Relaxed structures from a DFT study of the etch step *ZrBr + HBr(g) → *ZrBr-Br + H (on 1 O) (HBr splitting its H-Br bond; once the site has reacted with 1 HBr) on bare monoclinic ZrO2(-111)

They can include metastable forms and reference structures, such as a clean host or a free molecule. Learned potentials proposed many of the starting structures, and made any amorphous part.

A slab (BrHO72Zr36), relaxed in r2SCAN+rVV10 with the first 36 atoms held:
110
Lattice="11.9703 0 0 -4.9808 11.1149 0 0 0 22.5" pbc="T T F"
O 8.003 3.232 6
O 2.352 6.937 6
O -3.298 10.642 6
O 10.682 0.442 6.446
O 5.031 4.147 6.446
O -0.619 7.852 6.446
O 4.436 0.532 6.537
O -1.214 4.237 6.537
O 5.106 7.942 6.537
O 8.232 0.659 6.927
Zr 9.528 2.347 6.899
O 2.582 4.364 6.927
Zr 3.877 6.052 6.899
O -3.069 8.069 6.927
Zr -1.773 9.757 6.899
O 1.8 2.027 7.142
O 8.12 5.732 7.142
O 2.47 9.437 7.142
Zr 3.832 2.599 7.155
Zr -1.819 6.304 7.155
Zr 4.501 10.009 7.155
Zr 6.307 0.128 7.431
Zr 0.589 0.353 7.428
Zr 0.657 3.833 7.431
Zr 6.909 4.058 7.428
Zr 6.976 7.538 7.431
Zr 1.258 7.763 7.428
O 5.876 2.143 7.948
O 0.226 5.848 7.948
O 6.546 9.553 7.948
O -0.562 2.257 8.149
O 5.758 5.962 8.149
O 0.108 9.667 8.149
O 8.593 3.098 8.498
O 2.943 6.803 8.498
O -2.708 10.508 8.498
O 3.771 2.97 9.143
O -1.876 6.653 9.14
O 4.451 10.372 9.136
O 6.689 0.217 9.512
O 1.052 3.92 9.517
O 7.364 7.62 9.511
O 0.248 0.307 9.743
O 6.566 4.017 9.734
O 0.906 7.706 9.739
Zr 6.213 9.479 10.049
Zr 5.518 2.087 10.079
Zr -0.1 5.763 10.052
O 4.244 0.469 10.2
O -1.397 4.176 10.196
O 4.916 7.889 10.191
Zr -0.263 2.3 10.292
Zr 6.031 5.999 10.289
Zr 0.395 9.708 10.281
Zr 8.625 3.589 10.494
Zr 2.958 7.318 10.5
Zr -2.683 11.018 10.522
O 9.752 1.721 10.602
O 4.092 5.447 10.617
O -1.566 9.128 10.592
Zr 8.446 0.128 10.747
Zr -2.841 7.548 10.747
Zr 2.836 3.816 10.81
O 2.443 9.312 11.046
O 1.784 1.895 11.094
O 8.101 5.586 11.076
O 7.316 1.982 11.279
O 1.651 5.676 11.314
O -4.01 9.379 11.298
O 4.552 2.944 11.682
O -1.092 6.639 11.674
O 5.231 10.34 11.676
O -0.24 2.825 12.312
O 6.095 6.559 12.318
O 0.397 10.195 12.3
O 8.927 3.656 12.643
O 3.246 7.39 12.628
O -2.41 11.027 12.65
O 8.104 0.058 12.845
O 2.491 3.765 12.942
O -3.2 7.445 12.855
Zr 7.823 5.48 13.248
Zr 1.443 1.83 13.381
Zr 7.663 2.07 13.36
Zr 2.015 5.79 13.385
Zr 2.074 9.278 13.361
Zr -3.631 9.457 13.381
O 6.545 3.904 13.478
O 0.211 0.152 13.644
O 0.879 7.588 13.636
Zr -1.149 7.009 13.658
Zr 5.177 10.723 13.651
O 5.751 1.52 13.78
Zr 4.513 3.298 13.833
Zr 5.029 7.301 13.831
Zr -1.172 3.541 13.922
O 0.1 5.251 13.932
O 6.434 8.906 13.936
Zr -0.535 10.971 13.903
O 9.559 1.656 14.24
O -2.37 5.447 14.346
O 3.887 5.519 14.255
O -1.757 9.05 14.265
O 3.97 9.165 14.331
O 3.296 1.683 14.351
O 0.335 2.64 14.809
O 1.001 10.088 14.794
O 6.608 6.276 14.885
H 6.319 5.556 15.484
Br 5.318 3.538 16.388

A slab (BrHO72Zr36), relaxed in r2SCAN+rVV10 with the first 36 atoms held:
110
Lattice="11.9703 0 0 -4.9808 11.1149 0 0 0 22.5" pbc="T T F"
O 8.003 3.232 6
O 2.352 6.937 6
O -3.298 10.642 6
O 10.682 0.442 6.446
O 5.031 4.147 6.446
O -0.619 7.852 6.446
O 4.436 0.532 6.537
O -1.214 4.237 6.537
O 5.106 7.942 6.537
O 8.232 0.659 6.927
Zr 9.528 2.347 6.899
O 2.582 4.364 6.927
Zr 3.877 6.052 6.899
O -3.069 8.069 6.927
Zr -1.773 9.757 6.899
O 1.8 2.027 7.142
O 8.12 5.732 7.142
O 2.47 9.437 7.142
Zr 3.832 2.599 7.155
Zr -1.819 6.304 7.155
Zr 4.501 10.009 7.155
Zr 6.307 0.128 7.431
Zr 0.589 0.353 7.428
Zr 0.657 3.833 7.431
Zr 6.909 4.058 7.428
Zr 6.976 7.538 7.431
Zr 1.258 7.763 7.428
O 5.876 2.143 7.948
O 0.226 5.848 7.948
O 6.546 9.553 7.948
O -0.562 2.257 8.149
O 5.758 5.962 8.149
O 0.108 9.667 8.149
O 8.593 3.098 8.498
O 2.943 6.803 8.498
O -2.708 10.508 8.498
O 3.768 2.93 9.137
O -1.879 6.656 9.136
O 4.445 10.358 9.138
O 6.688 0.212 9.521
O 1.043 3.918 9.509
O 7.364 7.626 9.515
O 0.242 0.298 9.738
O 6.56 4.004 9.731
O 0.913 7.724 9.742
Zr 5.545 2.07 10.049
Zr -0.11 5.778 10.045
Zr 6.213 9.477 10.052
O -1.397 4.178 10.207
O 4.927 7.879 10.208
O 4.259 0.468 10.265
Zr -0.272 2.289 10.287
Zr 6.044 5.991 10.289
Zr 0.381 9.713 10.351
Zr 8.619 3.606 10.517
Zr 2.968 7.3 10.489
Zr -2.686 11.008 10.524
O 9.743 1.718 10.594
O 4.082 5.428 10.575
O -1.573 9.134 10.594
Zr 8.458 0.137 10.749
Zr 2.796 3.834 10.75
Zr -2.855 7.532 10.76
O 1.78 1.881 11.072
O 8.098 5.585 11.061
O 2.461 9.295 11.071
O 7.299 1.977 11.296
O 1.646 5.697 11.285
O -3.999 9.395 11.312
O 4.583 2.984 11.648
O -1.079 6.664 11.656
O 5.232 10.346 11.665
O -0.265 2.794 12.303
O 6.046 6.457 12.316
O 0.417 10.108 12.408
O 3.247 7.355 12.634
O 8.893 3.624 12.658
O -2.381 11.048 12.707
O 8.113 0.03 12.844
O 2.453 3.776 12.827
O -3.231 7.424 12.839
Zr 2.167 9.17 13.264
Zr 1.407 1.844 13.369
Zr 7.672 2.038 13.381
Zr 7.759 5.522 13.378
Zr 2.029 5.764 13.374
Zr -3.605 9.446 13.392
O 0.215 0.153 13.618
Zr 4.516 3.327 13.627
Zr -1.138 6.993 13.639
Zr 5.186 10.702 13.649
O 6.554 3.841 13.699
O 0.115 5.216 13.848
O 0.932 7.568 13.751
O 5.736 1.493 13.853
Zr -1.199 3.548 13.906
Zr 5.15 7.239 13.921
O 6.436 8.932 13.893
Zr -0.634 11.034 14.025
O -1.691 8.962 14.127
O 9.546 1.638 14.265
O 3.3 1.831 14.263
O 3.902 5.377 14.26
O 3.981 9.136 14.346
O -2.339 5.441 14.354
O 0.317 2.655 14.8
O 6.666 6.356 14.808
O 1.176 10.114 14.873
H 1.113 9.839 15.792
Br -1.413 10.876 16.556

A slab (Br2H2O72Zr36), relaxed in r2SCAN+rVV10 with the first 36 atoms held:
112
Lattice="11.9703 0 0 -4.9808 11.1149 0 0 0 25" pbc="T T F"
O 8.003 3.232 6
O 2.352 6.937 6
O -3.298 10.642 6
O 10.682 0.442 6.446
O 5.031 4.147 6.446
O -0.619 7.852 6.446
O 4.436 0.532 6.537
O -1.214 4.237 6.537
O 5.106 7.942 6.537
O 8.232 0.659 6.927
Zr 9.528 2.347 6.899
O 2.582 4.364 6.927
Zr 3.877 6.052 6.899
O -3.069 8.069 6.927
Zr -1.773 9.757 6.899
O 1.8 2.027 7.142
O 8.12 5.732 7.142
O 2.47 9.437 7.142
Zr 3.832 2.599 7.155
Zr -1.819 6.304 7.155
Zr 4.501 10.009 7.155
Zr 6.307 0.128 7.431
Zr 0.589 0.353 7.428
Zr 0.657 3.833 7.431
Zr 6.909 4.058 7.428
Zr 6.976 7.538 7.431
Zr 1.258 7.763 7.428
O 5.876 2.143 7.948
O 0.226 5.848 7.948
O 6.546 9.553 7.948
O -0.562 2.257 8.149
O 5.758 5.962 8.149
O 0.108 9.667 8.149
O 8.593 3.098 8.498
O 2.943 6.803 8.498
O -2.708 10.508 8.498
O 3.771 2.969 9.136
O -1.875 6.666 9.139
O 4.449 10.369 9.138
O 6.699 0.214 9.508
O 1.042 3.915 9.518
O 7.367 7.628 9.511
O 0.249 0.309 9.733
O 6.558 4.011 9.737
O 0.912 7.716 9.744
Zr 5.538 2.071 10.042
Zr 6.212 9.473 10.048
Zr -0.107 5.781 10.073
O 4.25 0.471 10.17
O -1.396 4.167 10.21
O 4.913 7.889 10.193
Zr -0.288 2.295 10.288
Zr 6.045 6.013 10.294
Zr 0.401 9.703 10.296
Zr 8.609 3.609 10.504
Zr 2.958 7.306 10.531
Zr -2.672 11.008 10.487
O 9.737 1.721 10.589
O 4.1 5.432 10.611
O -1.549 9.137 10.622
Zr 8.451 0.126 10.754
Zr 2.796 3.865 10.764
Zr -2.834 7.524 10.773
O 1.781 1.893 11.074
O 8.091 5.598 11.073
O 2.462 9.301 11.075
O 7.294 1.978 11.293
O 1.654 5.687 11.303
O -3.993 9.394 11.294
O 4.539 2.917 11.655
O -1.125 6.603 11.672
O 5.257 10.37 11.666
O 6.091 6.595 12.299
O 0.457 10.29 12.297
O -0.251 2.754 12.35
O 8.944 3.617 12.617
O -2.39 11.097 12.623
O 3.26 7.352 12.687
O 8.136 0.066 12.859
O 2.423 3.75 12.876
O -3.168 7.48 12.888
Zr 1.538 1.782 13.253
Zr 7.693 2.059 13.374
Zr 7.732 5.574 13.36
O 0.827 7.595 13.431
Zr 2.117 9.236 13.368
Zr -3.614 9.497 13.364
Zr 2.057 5.785 13.461
Zr 4.544 3.3 13.623
O 6.574 3.871 13.566
Zr 5.202 10.733 13.645
O 0.254 0.221 13.684
Zr -1.138 7.025 13.712
Zr -1.268 3.599 13.841
O 0.11 5.208 13.894
Zr 5.125 7.276 13.927
O 6.454 8.98 13.907
Zr -0.488 10.955 13.917
O 5.801 1.544 13.962
O 4.09 5.276 14.046
O -1.744 9.15 14.217
O 9.583 1.714 14.282
O -2.363 5.394 14.294
O 4.013 9.208 14.319
O 3.301 1.743 14.357
O 6.666 6.378 14.802
O 1.007 10.027 14.802
O 0.379 2.665 14.918
H 0.857 3.193 15.565
Br 2.51 6.683 16.098
H 0.695 7.086 16.45
Br -0.842 7.166 16.626

A slab (Br2H2O72Zr36), relaxed in r2SCAN+rVV10 with the first 36 atoms held:
112
Lattice="11.9703 0 0 -4.9808 11.1149 0 0 0 25" pbc="T T F"
O 8.003 3.232 6
O 2.352 6.937 6
O -3.298 10.642 6
O 10.682 0.442 6.446
O 5.031 4.147 6.446
O -0.619 7.852 6.446
O 4.436 0.532 6.537
O -1.214 4.237 6.537
O 5.106 7.942 6.537
O 8.232 0.659 6.927
Zr 9.528 2.347 6.899
O 2.582 4.364 6.927
Zr 3.877 6.052 6.899
O -3.069 8.069 6.927
Zr -1.773 9.757 6.899
O 1.8 2.027 7.142
O 8.12 5.732 7.142
O 2.47 9.437 7.142
Zr 3.832 2.599 7.155
Zr -1.819 6.304 7.155
Zr 4.501 10.009 7.155
Zr 6.307 0.128 7.431
Zr 0.589 0.353 7.428
Zr 0.657 3.833 7.431
Zr 6.909 4.058 7.428
Zr 6.976 7.538 7.431
Zr 1.258 7.763 7.428
O 5.876 2.143 7.948
O 0.226 5.848 7.948
O 6.546 9.553 7.948
O -0.562 2.257 8.149
O 5.758 5.962 8.149
O 0.108 9.667 8.149
O 8.593 3.098 8.498
O 2.943 6.803 8.498
O -2.708 10.508 8.498
O 3.769 2.962 9.136
O -1.878 6.673 9.141
O 4.444 10.357 9.138
O 6.698 0.208 9.509
O 1.042 3.915 9.52
O 7.373 7.629 9.519
O 0.247 0.304 9.73
O 6.561 4.016 9.744
O 0.917 7.725 9.74
Zr 5.541 2.073 10.038
Zr 6.218 9.467 10.048
Zr -0.12 5.791 10.09
O 4.252 0.47 10.184
O -1.399 4.165 10.204
O 4.917 7.887 10.202
Zr -0.288 2.299 10.28
Zr 6.052 6.024 10.317
Zr 0.392 9.703 10.299
Zr 8.607 3.615 10.507
Zr 2.964 7.29 10.509
Zr -2.679 11.003 10.475
O 9.733 1.721 10.578
O 4.099 5.429 10.591
O -1.549 9.145 10.628
Zr 8.457 0.139 10.744
Zr 2.793 3.868 10.762
Zr -2.813 7.508 10.807
O 1.774 1.889 11.062
O 8.092 5.603 11.094
O 2.458 9.294 11.09
O 7.29 1.977 11.29
O 1.665 5.695 11.3
O -3.99 9.392 11.31
O 4.54 2.911 11.653
O -1.127 6.597 11.675
O 5.258 10.38 11.656
O -0.261 2.748 12.341
O 6.074 6.566 12.33
O 0.47 10.281 12.328
O 2.599 0.002 12.608
O 8.936 3.597 12.61
O 3.273 7.374 12.661
O 8.121 0.056 12.847
O 2.403 3.742 12.865
O -3.152 7.482 12.942
Zr 1.517 1.801 13.232
Zr 2.183 9.166 13.279
Zr 7.692 2.043 13.375
Zr 7.713 5.573 13.381
O 0.833 7.614 13.39
Zr -3.634 9.493 13.377
Zr 2.055 5.792 13.464
Zr 4.553 3.287 13.615
O 6.581 3.84 13.616
Zr 5.209 10.753 13.63
O 0.256 0.223 13.657
Zr -1.275 3.605 13.838
Zr -1.132 7.021 13.834
Zr -0.592 10.993 13.844
O 0.124 5.2 13.875
O 6.446 8.981 13.936
O 5.802 1.473 13.958
O 4.106 5.234 13.955
Zr 5.096 7.266 14.005
O -1.745 9.24 14.215
O 3.294 1.732 14.339
O 9.582 1.699 14.273
O -2.367 5.357 14.285
O 4.011 9.245 14.277
O 6.659 6.372 14.83
O 0.369 2.659 14.906
O 0.961 9.956 14.91
H 0.699 9.249 15.529
H 0.828 3.164 15.585
Br 2.809 6.949 15.893
Br -0.763 7.26 16.436

A slab (Br2H2O72Zr36), relaxed in r2SCAN+rVV10 with the first 36 atoms held:
112
Lattice="11.9703 0 0 -4.9808 11.1149 0 0 0 25" pbc="T T F"
O 8.003 3.232 6
O 2.352 6.937 6
O -3.298 10.642 6
O 10.682 0.442 6.446
O 5.031 4.147 6.446
O -0.619 7.852 6.446
O 4.436 0.532 6.537
O -1.214 4.237 6.537
O 5.106 7.942 6.537
O 8.232 0.659 6.927
Zr 9.528 2.347 6.899
O 2.582 4.364 6.927
Zr 3.877 6.052 6.899
O -3.069 8.069 6.927
Zr -1.773 9.757 6.899
O 1.8 2.027 7.142
O 8.12 5.732 7.142
O 2.47 9.437 7.142
Zr 3.832 2.599 7.155
Zr -1.819 6.304 7.155
Zr 4.501 10.009 7.155
Zr 6.307 0.128 7.431
Zr 0.589 0.353 7.428
Zr 0.657 3.833 7.431
Zr 6.909 4.058 7.428
Zr 6.976 7.538 7.431
Zr 1.258 7.763 7.428
O 5.876 2.143 7.948
O 0.226 5.848 7.948
O 6.546 9.553 7.948
O -0.562 2.257 8.149
O 5.758 5.962 8.149
O 0.108 9.667 8.149
O 8.593 3.098 8.498
O 2.943 6.803 8.498
O -2.708 10.508 8.498
O 3.769 2.965 9.137
O -1.874 6.666 9.135
O 4.448 10.37 9.138
O 6.699 0.216 9.509
O 1.044 3.912 9.517
O 7.365 7.63 9.511
O 0.251 0.311 9.73
O 6.557 4.012 9.738
O 0.91 7.716 9.745
Zr 5.539 2.072 10.04
Zr 6.21 9.475 10.047
Zr -0.099 5.776 10.065
O 4.251 0.468 10.173
O -1.394 4.168 10.204
O 4.915 7.889 10.199
Zr -0.29 2.294 10.288
Zr 6.041 6.016 10.306
Zr 0.404 9.702 10.3
Zr 8.609 3.614 10.502
Zr 2.957 7.308 10.534
Zr -2.67 11.006 10.488
O 9.736 1.725 10.593
O 4.098 5.43 10.607
O -1.547 9.132 10.63
Zr 8.449 0.128 10.756
Zr 2.797 3.865 10.767
Zr -2.844 7.525 10.759
O 1.782 1.887 11.079
O 8.086 5.601 11.071
O 2.465 9.303 11.075
O 7.297 1.986 11.294
O 1.656 5.686 11.299
O -3.994 9.397 11.291
O 4.541 2.916 11.654
O -1.138 6.585 11.66
O 5.262 10.38 11.66
O 6.079 6.578 12.321
O 0.464 10.296 12.299
O -0.25 2.757 12.35
O 8.948 3.635 12.621
O -2.383 11.088 12.63
O 3.275 7.352 12.679
O 8.137 0.071 12.859
O 2.42 3.749 12.878
O -3.169 7.478 12.872
Zr 1.543 1.782 13.253
Zr 7.7 2.064 13.373
Zr 7.723 5.583 13.368
O 0.817 7.605 13.358
Zr 2.123 9.231 13.384
Zr -3.614 9.488 13.363
Zr 2.071 5.794 13.468
Zr 4.549 3.293 13.621
O 6.583 3.869 13.59
Zr 5.214 10.743 13.636
O 0.264 0.222 13.689
Zr -1.127 7.025 13.659
Zr -1.265 3.607 13.836
O 0.116 5.219 13.894
O 6.462 8.978 13.912
Zr -0.484 10.955 13.914
O 5.808 1.535 13.959
O 4.107 5.255 14.023
Zr 5.102 7.273 13.968
O -1.745 9.121 14.236
O 9.589 1.726 14.281
O -2.357 5.418 14.32
O 4.033 9.23 14.302
O 3.304 1.739 14.36
O 6.676 6.39 14.823
O 0.998 10.018 14.808
O 0.38 2.672 14.92
H 0.867 3.218 15.545
Br 2.592 6.905 15.949
Br -0.735 7.097 16.713
H -2.146 6.919 16.858

A slab (Br2H2O72Zr36), relaxed in r2SCAN+rVV10 with the first 36 atoms held:
112
Lattice="11.9703 0 0 -4.9808 11.1149 0 0 0 25" pbc="T T F"
O 8.003 3.232 6
O 2.352 6.937 6
O -3.298 10.642 6
O 10.682 0.442 6.446
O 5.031 4.147 6.446
O -0.619 7.852 6.446
O 4.436 0.532 6.537
O -1.214 4.237 6.537
O 5.106 7.942 6.537
O 8.232 0.659 6.927
Zr 9.528 2.347 6.899
O 2.582 4.364 6.927
Zr 3.877 6.052 6.899
O -3.069 8.069 6.927
Zr -1.773 9.757 6.899
O 1.8 2.027 7.142
O 8.12 5.732 7.142
O 2.47 9.437 7.142
Zr 3.832 2.599 7.155
Zr -1.819 6.304 7.155
Zr 4.501 10.009 7.155
Zr 6.307 0.128 7.431
Zr 0.589 0.353 7.428
Zr 0.657 3.833 7.431
Zr 6.909 4.058 7.428
Zr 6.976 7.538 7.431
Zr 1.258 7.763 7.428
O 5.876 2.143 7.948
O 0.226 5.848 7.948
O 6.546 9.553 7.948
O -0.562 2.257 8.149
O 5.758 5.962 8.149
O 0.108 9.667 8.149
O 8.593 3.098 8.498
O 2.943 6.803 8.498
O -2.708 10.508 8.498
O 3.767 2.957 9.141
O -1.879 6.646 9.131
O 4.442 10.352 9.141
O 6.695 0.21 9.514
O 1.041 3.903 9.517
O 7.357 7.631 9.509
O 0.251 0.307 9.732
O 6.558 4.008 9.738
O 0.915 7.714 9.738
Zr 5.534 2.074 10.049
Zr -0.092 5.771 10.058
Zr 6.205 9.474 10.051
O 4.254 0.471 10.202
O 4.92 7.882 10.234
Zr -0.286 2.284 10.295
O -1.384 4.17 10.261
Zr 6.046 6.006 10.309
Zr 0.399 9.697 10.291
Zr 8.608 3.603 10.499
Zr 2.961 7.29 10.542
Zr -2.675 11.002 10.492
O 9.724 1.72 10.56
O 4.097 5.422 10.597
O -1.563 9.142 10.582
Zr -2.851 7.54 10.742
Zr 8.449 0.126 10.757
Zr 2.799 3.857 10.772
O 1.79 1.883 11.09
O 8.106 5.595 11.054
O 2.459 9.285 11.085
O 7.293 1.982 11.297
O 1.659 5.68 11.291
O -4.002 9.393 11.299
O -1.094 6.693 11.623
O 4.554 2.94 11.67
O 5.263 10.392 11.666
O 6.065 6.499 12.326
O 0.418 10.202 12.312
O -0.291 2.62 12.359
O 8.924 3.623 12.634
O -2.399 11.057 12.642
O 3.236 7.314 12.717
O 8.114 0.053 12.848
O -3.17 7.458 12.846
O 2.433 3.735 12.882
Zr 1.521 1.752 13.271
Zr 7.674 2.044 13.382
Zr 7.744 5.549 13.352
Zr 2.114 9.218 13.364
Zr -3.613 9.463 13.385
Zr 2.04 5.746 13.492
O 6.564 3.854 13.633
O 0.026 5.146 13.569
Zr -1.135 6.974 13.611
O 0.86 7.549 13.621
Zr 5.194 10.72 13.649
Zr 4.526 3.298 13.652
O 0.265 0.182 13.751
Zr -1.276 3.576 13.821
O 5.771 1.519 13.923
O 6.44 8.952 13.884
Zr -0.495 10.927 13.931
Zr 5.146 7.248 13.996
O 4.043 5.296 14.16
O 9.556 1.677 14.279
O -2.332 5.421 14.345
O -1.745 9.08 14.258
O 3.993 9.196 14.301
O 3.296 1.727 14.36
O 6.755 6.389 14.792
O 1.021 10.041 14.805
O 0.376 2.7 14.899
H 0.862 3.281 15.506
Br 1.576 5.535 16.239
H 3.235 6.516 16.726
Br 4.521 7.284 16.933
